Relaxed structures: P63/mmc Ti(0001) on C2/c CaGa4O7(110)

6 cells of Ti(0001) on 1 of CaGa4O7(110), with [1-210] along [001]; the film is strained by +3.0% and −4.6% in the plane and +0.1% along its normal. The learned potential PET-MAD placed the film on the substrate, for up to three pairs of terminations. DFT then relaxed up to 6 Å on each side of the interface, with the rest of the substrate held and the rest of the film rigid, and the same atoms of each slab alone.

The interface (Ca6Ga24O42Ti30), relaxed in r2SCAN+rVV10:
102
Lattice="5.6186 0 0 -1.6825 7.8005 0 0 0 46.08" pbc="T T F"
O 3.263 6.097 6.955
O 2.579 1.965 7.649
Ga -0.853 5.439 7.569
O 0.395 6.653 7.892
Ca 0.824 0.829 8.069
O -0.76 3.865 8.43
Ga 2.114 6.284 8.381
Ga 3.131 3.064 8.88
O 2.031 4.598 9.252
O 3.022 7.569 9.306
Ga 0.437 3.843 9.9
O 0.767 2.062 10.064
O 3.601 2.489 10.582
Ga 4.113 0.732 10.714
O -0.192 4.8 11.284
O 0.786 7.767 11.263
Ga 1.304 1.359 11.668
O 5.265 0.642 12.189
Ga 0.664 6.132 12.174
Ca 3.658 3.85 12.474
O 2.391 5.765 12.665
O 1.89 2.442 12.984
Ga 3.473 7.047 13.445
O -0.418 6.465 13.637
O -0.694 3.424 14.351
Ga 1.034 2.841 14.543
O 2.618 7.447 15.005
O 2.116 4.124 15.323
Ca 0.849 6.039 15.514
O 0.925 1.446 15.8
Ga 3.843 3.757 15.815
Ga 4.893 0.714 16.334
O 3.734 2.123 16.74
O -0.92 5.11 16.688
Ga 2.084 1.384 17.265
O 0.849 7.409 17.416
O 5.341 0.008 17.97
Ga 4.106 6.033 18.121
O 2.455 5.293 18.647
O 1.491 2.307 18.699
Ga 1.296 6.703 19.052
Ga 2.346 3.66 19.572
O -0.354 5.971 19.587
Ca -0.278 1.378 19.873
O 4.074 3.292 20.063
O 1.89 7.77 20.382
Ga -0.463 4.575 20.843
O 1.265 3.993 21.036
O 0.989 0.952 21.749
Ga 2.717 0.369 21.942
O 4.3 4.974 22.403
O 3.798 1.652 22.722
Ca 2.531 3.567 22.912
Ga -0.098 1.279 23.19
O 0.96 6.752 23.178
Ga -0.715 6.054 23.706
O 0.699 2.71 23.962
O 3.773 7.48 24.192
Ga 2.082 6.746 24.677
O 2.661 5.034 24.977
O -0.18 5.349 25.316
Ga 0.17 3.559 25.444
O 3.04 0.022 25.951
O 4.189 2.891 26.167
Ga 2.953 4.247 26.628
O 1.416 3.207 26.747
Ga 3.966 1.218 26.957
Ca -0.41 6.872 26.974
O 5.444 0.487 27.737
O 3.294 4.966 28.325
Ga 0.591 3.419 28.437
O 3.212 1.506 28.655
Ti 4.937 0.706 29.644
Ti 3.291 3.132 29.837
Ti 1.871 5.578 29.824
Ti -0.937 5.605 29.92
Ti 2.058 0.522 29.954
Ti 0.471 3.221 30.713
Ti 3.236 4.624 32.133
Ti 1.818 7.275 32.083
Ti -1.123 7.396 32.099
Ti 2.035 2.009 32.345
Ti 4.625 1.999 32.353
Ti 0.417 4.992 32.393
Ti 2.052 0.562 34.578
Ti 4.861 0.562 34.578
Ti 0.554 3.162 34.578
Ti 3.364 3.162 34.578
Ti -0.943 5.762 34.578
Ti 1.866 5.762 34.578
Ti 1.944 2.128 36.932
Ti 4.754 2.128 36.932
Ti 0.447 4.728 36.932
Ti 3.256 4.728 36.932
Ti -1.05 7.328 36.932
Ti 1.759 7.328 36.932
Ti 2.038 0.513 39.112
Ti 4.848 0.513 39.112
Ti 0.541 3.113 39.112
Ti 3.35 3.113 39.112
Ti -0.956 5.713 39.112
Ti 1.853 5.713 39.112

The strained slab of P63/mmc Ti(0001) alone (Ti30), relaxed in r2SCAN+rVV10:
30
Lattice="5.6186 0 0 -1.6825 7.8005 0 0 0 22.4" pbc="T T F"
Ti 1.968 0.516 6.654
Ti 4.777 0.519 6.656
Ti 0.471 3.117 6.658
Ti 3.281 3.115 6.655
Ti -1.028 5.714 6.654
Ti 1.782 5.718 6.658
Ti 1.842 2.076 8.827
Ti 4.653 2.076 8.83
Ti 0.345 4.677 8.829
Ti 3.154 4.676 8.827
Ti -1.152 7.276 8.826
Ti 1.657 7.278 8.829
Ti 1.959 0.548 11.2
Ti 4.768 0.548 11.2
Ti 0.462 3.148 11.2
Ti 3.271 3.148 11.2
Ti -1.036 5.749 11.2
Ti 1.774 5.749 11.2
Ti 1.852 2.114 13.555
Ti 4.661 2.114 13.555
Ti 0.354 4.714 13.555
Ti 3.164 4.714 13.555
Ti -1.143 7.315 13.555
Ti 1.667 7.315 13.555
Ti 1.946 0.5 15.734
Ti 4.755 0.5 15.734
Ti 0.448 3.1 15.734
Ti 3.257 3.1 15.734
Ti -1.049 5.7 15.734
Ti 1.76 5.7 15.734
